Relaxed structures from a DFT study of SiH3SiH2SiH2 adsorbed on Si-terminated C54-TiSi2(111) precovered with 10.3 Cl per nm²

They can include metastable forms and reference structures, such as a clean host or a free molecule. Learned potentials proposed many of the starting structures, and made any amorphous part.

A slab (Cl14H7Si51Ti24), relaxed in rev-vdW-DF2 with the first 30 atoms held:
96
Lattice="11.8869 0 0 -3.2621 11.4608 0 0 0 27.5" pbc="T T F"
Si 0.07 2.651 6
Si 6.014 2.651 6
Si 2.945 6.471 6
Si 8.889 6.471 6
Si -0.123 10.292 6
Si 5.82 10.292 6
Si 3.042 1.896 6.934
Si 8.986 1.896 6.934
Si -0.026 5.716 6.934
Si 5.917 5.716 6.934
Si 2.849 9.536 6.934
Si 8.792 9.536 6.934
Ti 5.072 0.384 7.256
Ti 11.016 0.384 7.256
Ti 2.004 4.204 7.256
Ti 7.947 4.204 7.256
Ti -1.065 8.024 7.256
Ti 4.879 8.024 7.256
Ti -0.968 3.448 8.19
Ti 4.975 3.448 8.19
Ti 1.907 7.269 8.19
Ti 7.85 7.269 8.19
Ti -1.162 11.089 8.19
Ti 4.782 11.089 8.19
Si 1.062 1.936 8.512
Si 7.005 1.936 8.512
Si 3.937 5.757 8.512
Si 9.88 5.757 8.512
Si 0.868 9.577 8.512
Si 6.812 9.577 8.512
Si 3.936 1.227 9.444
Si 9.95 1.198 9.43
Si 0.922 5.036 9.389
Si 6.894 5.015 9.433
Si -2.137 8.849 9.405
Si 3.792 8.81 9.443
Si -0.181 7.267 9.64
Si 8.907 3.446 9.704
Si 2.888 3.521 9.717
Si 5.781 7.254 9.691
Si 2.664 11.15 9.686
Si 8.633 11.096 9.687
Si -0.276 10.312 10.546
Si 0.01 2.707 10.575
Si 8.847 6.505 10.614
Si 6.083 2.789 10.669
Si 5.793 10.316 10.708
Si 2.857 6.52 10.767
Ti 7.722 8.733 10.929
Ti -1.058 4.98 10.98
Ti 1.734 8.831 11.027
Ti 8.016 1.153 11.12
Ti 4.898 5.06 11.077
Ti 1.993 1.139 11.187
Ti 10.918 0.38 11.948
Si 4.044 2.761 11.914
Ti 7.956 4.175 11.914
Ti 4.752 7.944 11.911
Ti -1.235 7.987 11.855
Si 3.68 10.299 11.874
Ti 4.851 0.293 12.044
Si 6.912 6.384 11.984
Si 0.787 6.528 12.008
Ti 1.908 4.166 12.066
Si -2.317 10.217 12.073
Si 10.027 2.754 12.194
Si 6.76 1.688 13.147
Si 0.371 2.408 13.123
Si 0.314 9.503 13.147
Si 9.594 5.53 13.307
Cl 6.858 8.187 13.263
Cl 2.834 0.375 13.463
Si 8.972 0.627 13.625
H 2.405 3.371 13.745
Si 4.651 5.717 13.774
Cl 1.164 5.717 14.016
Cl 8.509 10.71 14.042
Cl 3.576 7.6 14.094
Cl 9.718 7.569 14.105
Cl 6.966 3.519 14.173
Cl 5.005 10.249 14.459
Cl 5.671 0.521 14.591
H 4.405 2.874 14.81
Si 3.413 3.994 14.777
Cl 0.591 2.159 15.247
Cl 10.14 4.725 15.168
Cl 0.687 9.226 15.193
Cl 5.974 6.077 15.433
Cl 9.231 1.563 15.474
H 1.148 4.83 16.927
Si 2.527 4.266 16.95
H 3.349 1.195 17.097
H 3.443 5.27 17.582
Si 2.693 2.17 18.018
H 1.339 1.666 18.389
H 3.525 2.304 19.251

A slab (Cl14H7Si51Ti24), relaxed in rev-vdW-DF2 with the first 30 atoms held:
96
Lattice="11.8869 0 0 -3.2621 11.4608 0 0 0 27.5" pbc="T T F"
Si 0.07 2.651 6
Si 6.014 2.651 6
Si 2.945 6.471 6
Si 8.889 6.471 6
Si -0.123 10.292 6
Si 5.82 10.292 6
Si 3.042 1.896 6.934
Si 8.986 1.896 6.934
Si -0.026 5.716 6.934
Si 5.917 5.716 6.934
Si 2.849 9.536 6.934
Si 8.792 9.536 6.934
Ti 5.072 0.384 7.256
Ti 11.016 0.384 7.256
Ti 2.004 4.204 7.256
Ti 7.947 4.204 7.256
Ti -1.065 8.024 7.256
Ti 4.879 8.024 7.256
Ti -0.968 3.448 8.19
Ti 4.975 3.448 8.19
Ti 1.907 7.269 8.19
Ti 7.85 7.269 8.19
Ti -1.162 11.089 8.19
Ti 4.782 11.089 8.19
Si 1.062 1.936 8.512
Si 7.005 1.936 8.512
Si 3.937 5.757 8.512
Si 9.88 5.757 8.512
Si 0.868 9.577 8.512
Si 6.812 9.577 8.512
Si 3.936 1.227 9.444
Si 9.95 1.198 9.43
Si 0.921 5.036 9.389
Si 6.894 5.015 9.433
Si -2.137 8.849 9.405
Si 3.792 8.81 9.443
Si -0.181 7.267 9.64
Si 8.907 3.446 9.704
Si 2.888 3.521 9.717
Si 5.781 7.254 9.691
Si 2.664 11.15 9.686
Si 8.633 11.096 9.687
Si -0.276 10.311 10.546
Si 0.01 2.707 10.575
Si 8.847 6.505 10.614
Si 6.084 2.789 10.669
Si 5.793 10.316 10.708
Si 2.857 6.52 10.767
Ti 7.722 8.733 10.928
Ti -1.058 4.98 10.98
Ti 1.734 8.831 11.027
Ti 8.016 1.153 11.12
Ti 4.898 5.06 11.077
Ti 1.993 1.139 11.187
Ti 10.918 0.38 11.948
Si 4.044 2.761 11.914
Ti 7.956 4.175 11.914
Ti 4.752 7.944 11.911
Ti -1.235 7.987 11.855
Si 3.68 10.299 11.874
Ti 4.851 0.293 12.043
Si 6.912 6.384 11.984
Si 0.787 6.528 12.008
Ti 1.908 4.166 12.066
Si -2.317 10.217 12.073
Si 10.027 2.754 12.194
Si 6.76 1.688 13.147
Si 0.371 2.408 13.123
Si 0.314 9.503 13.147
Si 9.594 5.53 13.307
Cl 6.858 8.188 13.263
Cl 2.834 0.375 13.463
Si 8.973 0.627 13.626
H 2.404 3.37 13.744
Si 4.651 5.717 13.773
Cl 1.164 5.717 14.016
Cl 8.509 10.71 14.042
Cl 3.576 7.6 14.094
Cl 9.718 7.569 14.105
Cl 6.966 3.519 14.173
Cl 5.004 10.249 14.459
Cl 5.671 0.522 14.59
H 4.405 2.873 14.807
Si 3.414 3.993 14.775
Cl 0.591 2.158 15.247
Cl 10.14 4.725 15.168
Cl 0.687 9.226 15.193
Cl 5.974 6.077 15.433
Cl 9.231 1.563 15.475
Si 2.528 4.265 16.948
H 1.148 4.826 16.925
H 3.349 1.193 17.089
H 3.443 5.269 17.581
Si 2.699 2.168 18.014
H 1.348 1.664 18.393
H 3.54 2.3 19.241

A slab (Cl14H7Si51Ti24), relaxed in rev-vdW-DF2 with the first 30 atoms held:
96
Lattice="11.8869 0 0 -3.2621 11.4608 0 0 0 27.5" pbc="T T F"
Si 0.07 2.651 6
Si 6.014 2.651 6
Si 2.945 6.471 6
Si 8.889 6.471 6
Si -0.123 10.292 6
Si 5.82 10.292 6
Si 3.042 1.896 6.934
Si 8.986 1.896 6.934
Si -0.026 5.716 6.934
Si 5.917 5.716 6.934
Si 2.849 9.536 6.934
Si 8.792 9.536 6.934
Ti 5.072 0.384 7.256
Ti 11.016 0.384 7.256
Ti 2.004 4.204 7.256
Ti 7.947 4.204 7.256
Ti -1.065 8.024 7.256
Ti 4.879 8.024 7.256
Ti -0.968 3.448 8.19
Ti 4.975 3.448 8.19
Ti 1.907 7.269 8.19
Ti 7.85 7.269 8.19
Ti -1.162 11.089 8.19
Ti 4.782 11.089 8.19
Si 1.062 1.936 8.512
Si 7.005 1.936 8.512
Si 3.937 5.757 8.512
Si 9.88 5.757 8.512
Si 0.868 9.577 8.512
Si 6.812 9.577 8.512
Si 3.96 1.224 9.449
Si 9.932 1.205 9.431
Si 0.956 5.025 9.421
Si -2.125 8.818 9.416
Si 3.789 8.816 9.448
Si 6.909 5.014 9.455
Si 2.933 3.483 9.688
Si -0.144 7.237 9.681
Si 5.779 7.245 9.683
Si 2.669 11.149 9.685
Si 8.631 11.088 9.689
Si 8.904 3.466 9.751
Si -0.268 10.296 10.543
Si -0.014 2.661 10.559
Si 6.056 2.789 10.711
Si 2.811 6.502 10.728
Si 8.888 6.482 10.728
Si 5.795 10.331 10.694
Ti 7.707 8.725 10.92
Ti -1.018 4.941 10.979
Ti 4.864 5.061 11.036
Ti 1.741 8.822 11.073
Ti 1.998 1.133 11.167
Ti 8.019 1.178 11.161
Ti 1.87 4.153 11.891
Ti -1.187 7.995 11.867
Ti 4.713 7.96 11.867
Si 3.695 10.345 11.862
Ti 4.85 0.298 12.033
Ti 10.905 0.373 11.952
Si 3.989 2.793 11.989
Ti 8.02 4.217 12.041
Si 6.867 6.394 11.979
Si 0.801 6.47 12.091
Si -2.329 10.192 12.06
Si 10.056 2.765 12.25
Si 0.426 2.391 13.102
Si 6.7 1.709 13.165
Si 0.279 9.533 13.201
Cl 6.787 8.201 13.266
Cl 2.839 0.346 13.433
Si 8.954 0.704 13.671
Si 4.32 5.89 13.658
H 1.673 4.104 13.763
Cl 3.196 7.786 13.887
Cl 8.488 10.705 14.017
Cl 9.734 7.539 14.09
Cl 6.629 3.559 14.17
Si 9.288 5.364 14.175
Cl 5.647 0.511 14.603
H 3.736 3.079 14.734
Si 2.922 4.336 14.672
Cl 5.127 10.379 14.68
Cl -0.627 4.939 14.826
Cl 0.814 2.04 15.2
Cl 0.571 9.303 15.265
Cl 9.268 1.892 15.374
Cl 5.491 6.261 15.394
Cl 8.462 5.354 16.114
Si 2.339 4.964 16.874
H 2.521 6.441 17.003
H 0.941 4.589 17.224
H 5.266 3.936 17.633
H 3.533 2.253 17.899
Si 3.876 3.69 18.115
H 3.785 4.007 19.571

A slab (Cl14H7Si51Ti24), relaxed in rev-vdW-DF2 with the first 30 atoms held:
96
Lattice="11.8869 0 0 -3.2621 11.4608 0 0 0 27.5" pbc="T T F"
Si 0.07 2.651 6
Si 6.014 2.651 6
Si 2.945 6.471 6
Si 8.889 6.471 6
Si -0.123 10.292 6
Si 5.82 10.292 6
Si 3.042 1.896 6.934
Si 8.986 1.896 6.934
Si -0.026 5.716 6.934
Si 5.917 5.716 6.934
Si 2.849 9.536 6.934
Si 8.792 9.536 6.934
Ti 5.072 0.384 7.256
Ti 11.016 0.384 7.256
Ti 2.004 4.204 7.256
Ti 7.947 4.204 7.256
Ti -1.065 8.024 7.256
Ti 4.879 8.024 7.256
Ti -0.968 3.448 8.19
Ti 4.975 3.448 8.19
Ti 1.907 7.269 8.19
Ti 7.85 7.269 8.19
Ti -1.162 11.089 8.19
Ti 4.782 11.089 8.19
Si 1.062 1.936 8.512
Si 7.005 1.936 8.512
Si 3.937 5.757 8.512
Si 9.88 5.757 8.512
Si 0.868 9.577 8.512
Si 6.812 9.577 8.512
Si 0.932 5.041 9.41
Si 6.872 5.059 9.407
Si -2.118 8.847 9.436
Si 3.788 8.859 9.435
Si 3.967 1.234 9.456
Si 9.899 1.22 9.455
Si 2.908 3.528 9.67
Si 8.844 3.51 9.728
Si -0.144 7.242 9.681
Si 5.779 7.272 9.662
Si 2.692 11.13 9.729
Si 8.624 11.099 9.692
Si 0.031 2.691 10.519
Si 6.082 2.777 10.543
Si 5.684 10.318 10.561
Si -0.199 10.383 10.6
Si 2.878 6.46 10.701
Si 8.818 6.533 10.694
Ti -1.047 4.944 11.049
Ti 1.753 8.807 11.021
Ti 7.711 8.841 10.988
Ti 7.993 1.137 11.222
Ti 2.006 1.198 11.246
Ti 4.954 4.992 11.178
Ti 4.702 7.994 11.808
Si 4.007 2.747 11.901
Ti 1.841 4.168 11.911
Ti -1.166 8.017 11.851
Ti 10.904 0.28 12.002
Ti 4.986 0.348 12.1
Ti 7.963 4.219 12.11
Si 0.84 6.543 12.055
Si 6.802 6.615 12.074
Si 3.702 10.231 12.149
Si -2.191 10.259 12.141
Si 9.979 2.72 12.154
Si 0.303 2.457 13.083
Si 6.192 2.58 13.061
Si 6.267 9.421 13.137
H 1.965 1.209 13.193
Si 0.325 9.611 13.185
Si -1.052 5.78 13.43
Cl 9.049 0.274 13.543
H 4.294 1.158 13.656
Si 4.318 5.526 13.722
Si 3.022 0.301 13.943
Cl 3.413 7.517 13.923
Cl 7.522 5.747 13.959
Cl -2.134 7.65 14.053
Cl 9.1 3.22 14.205
Cl -3.018 10.792 14.173
Cl 2.999 10.889 14.182
Cl 2.508 4.376 14.268
Cl 0.721 8.802 15.114
Cl 0.259 2.255 15.212
Cl 6.044 2.524 15.186
Cl 6.429 8.973 15.174
Cl -0.368 5.467 15.357
Cl 5.002 5.585 15.721
Si 3.013 0.511 16.319
H -1.384 11.098 16.745
H 1.034 11.282 16.659
H 2.212 3.632 17.035
Si 3.035 2.515 17.563
H 4.445 2.954 17.756
H 2.481 2.086 18.885

A slab (Cl14H7Si51Ti24), relaxed in rev-vdW-DF2 with the first 30 atoms held:
96
Lattice="11.8869 0 0 -3.2621 11.4608 0 0 0 27.5" pbc="T T F"
Si 0.07 2.651 6
Si 6.014 2.651 6
Si 2.945 6.471 6
Si 8.889 6.471 6
Si -0.123 10.292 6
Si 5.82 10.292 6
Si 3.042 1.896 6.934
Si 8.986 1.896 6.934
Si -0.026 5.716 6.934
Si 5.917 5.716 6.934
Si 2.849 9.536 6.934
Si 8.792 9.536 6.934
Ti 5.072 0.384 7.256
Ti 11.016 0.384 7.256
Ti 2.004 4.204 7.256
Ti 7.947 4.204 7.256
Ti -1.065 8.024 7.256
Ti 4.879 8.024 7.256
Ti -0.968 3.448 8.19
Ti 4.975 3.448 8.19
Ti 1.907 7.269 8.19
Ti 7.85 7.269 8.19
Ti -1.162 11.089 8.19
Ti 4.782 11.089 8.19
Si 1.062 1.936 8.512
Si 7.005 1.936 8.512
Si 3.937 5.757 8.512
Si 9.88 5.757 8.512
Si 0.868 9.577 8.512
Si 6.812 9.577 8.512
Si 4.007 1.214 9.414
Si 9.893 1.202 9.448
Si 0.951 5.006 9.435
Si 6.881 5.027 9.397
Si 3.788 8.848 9.422
Si -2.155 8.895 9.459
Si 5.752 7.27 9.647
Si 2.958 3.45 9.735
Si 8.806 3.481 9.703
Si -0.167 7.27 9.665
Si 2.692 11.101 9.698
Si 8.614 11.165 9.656
Si 5.952 2.687 10.573
Si 8.769 6.55 10.64
Si 5.7 10.276 10.574
Si -0.133 10.389 10.581
Si 0.079 2.704 10.737
Si 2.886 6.481 10.671
Ti 4.887 4.943 10.991
Ti -1.129 5.027 10.97
Ti 1.781 8.735 10.974
Ti 2.11 1.238 11.142
Ti 7.949 1.107 11.183
Ti 7.773 8.84 11.27
Ti -1.1 8.207 11.833
Si 0.838 6.352 11.92
Ti 4.706 7.953 11.909
Si -2.198 10.49 11.898
Ti 4.966 0.324 11.982
Ti 10.802 0.301 11.965
Si 9.947 2.748 11.994
Ti 1.944 4.132 11.979
Si 6.694 6.436 12.047
Ti 7.945 4.207 12.095
Si 3.63 10.194 12.109
Si 4.083 2.747 12.265
Si 6.294 2.422 13.123
Si 10.06 5.95 13.154
Si 6.205 9.563 13.229
Si -0.289 10.75 13.216
Si 3.815 5.299 13.386
Cl 0.867 7.992 13.387
Cl 8.834 0.317 13.479
Cl 8.988 8.027 13.463
Si 1.709 1.814 13.622
Cl 9.403 3.19 14.097
Cl 7.206 5.58 14.076
Cl 3.772 7.552 14.069
Cl 2.692 10.709 14.115
Cl 0.849 3.783 14.192
Cl -0.114 0.748 14.327
Cl 6.51 2.254 15.22
Cl -1.318 6.013 15.173
Cl -0.631 10.102 15.219
Cl 2.948 1.801 15.312
Cl 6.535 9.307 15.282
Si 4.237 5.108 15.762
H 1.338 6.447 15.786
H 5.372 6.023 16.09
H 4.553 3.765 16.309
Si 2.332 6.02 16.811
H 3.531 8.934 17.065
H 1.681 4.992 17.685
Si 2.974 7.927 18.018
H 1.809 8.53 18.733
H 4.029 7.579 19.017

A slab (Cl14Si48Ti24), relaxed in rev-vdW-DF2 with the first 30 atoms held:
86
Lattice="11.8869 0 0 -3.2621 11.4608 0 0 0 27.5" pbc="T T F"
Si 0.07 2.651 6
Si 6.014 2.651 6
Si 2.945 6.471 6
Si 8.889 6.471 6
Si -0.123 10.292 6
Si 5.82 10.292 6
Si 3.042 1.896 6.934
Si 8.986 1.896 6.934
Si -0.026 5.716 6.934
Si 5.917 5.716 6.934
Si 2.849 9.536 6.934
Si 8.792 9.536 6.934
Ti 5.072 0.384 7.256
Ti 11.016 0.384 7.256
Ti 2.004 4.204 7.256
Ti 7.947 4.204 7.256
Ti -1.065 8.024 7.256
Ti 4.879 8.024 7.256
Ti -0.968 3.448 8.19
Ti 4.975 3.448 8.19
Ti 1.907 7.269 8.19
Ti 7.85 7.269 8.19
Ti -1.162 11.089 8.19
Ti 4.782 11.089 8.19
Si 1.062 1.936 8.512
Si 7.005 1.936 8.512
Si 3.937 5.757 8.512
Si 9.88 5.757 8.512
Si 0.868 9.577 8.512
Si 6.812 9.577 8.512
Si 9.939 1.199 9.426
Si 0.955 5.013 9.411
Si 6.908 5.004 9.449
Si -2.126 8.851 9.427
Si 3.961 1.244 9.462
Si 3.769 8.826 9.466
Si 8.904 3.444 9.725
Si 2.952 3.481 9.728
Si -0.179 7.251 9.659
Si 5.785 7.259 9.684
Si 8.636 11.107 9.688
Si 2.655 11.161 9.69
Si -0.026 2.663 10.563
Si 8.843 6.504 10.642
Si -0.219 10.319 10.567
Si 5.981 2.749 10.701
Si 2.827 6.471 10.66
Si 5.806 10.349 10.705
Ti 7.713 8.735 10.946
Ti -1.053 4.954 10.974
Ti 4.872 5.052 11.027
Ti 2.014 1.177 11.204
Ti 8.027 1.223 11.16
Ti 1.803 8.804 11.26
Ti 1.821 4.166 11.88
Si 0.74 6.473 11.944
Ti -1.239 7.98 11.912
Ti 4.689 7.983 11.856
Si 3.715 10.448 11.867
Ti 10.926 0.384 11.953
Ti 7.974 4.189 11.955
Si 6.848 6.385 11.959
Ti 4.863 0.39 12.062
Si -2.317 10.216 12.068
Si 10.061 2.766 12.24
Si 4.067 2.895 12.165
Si 0.423 2.42 13.135
Si 6.751 1.793 13.199
Si 0.22 9.592 13.237
Si 9.66 5.518 13.328
Cl 6.718 8.105 13.332
Si 4.261 5.38 13.398
Cl 2.837 0.383 13.471
Cl 2.93 8.027 13.498
Si 8.967 0.66 13.638
Cl 8.483 10.709 14.037
Cl 9.639 7.572 14.111
Cl 2.275 4.953 14.221
Cl 6.985 3.613 14.263
Cl 4.981 10.294 14.493
Cl 5.667 0.618 14.641
Cl -1.257 4.824 15.057
Cl 0.81 2.172 15.202
Cl 5.063 5.924 15.261
Cl 0.479 9.348 15.298
Cl 9.332 1.638 15.443
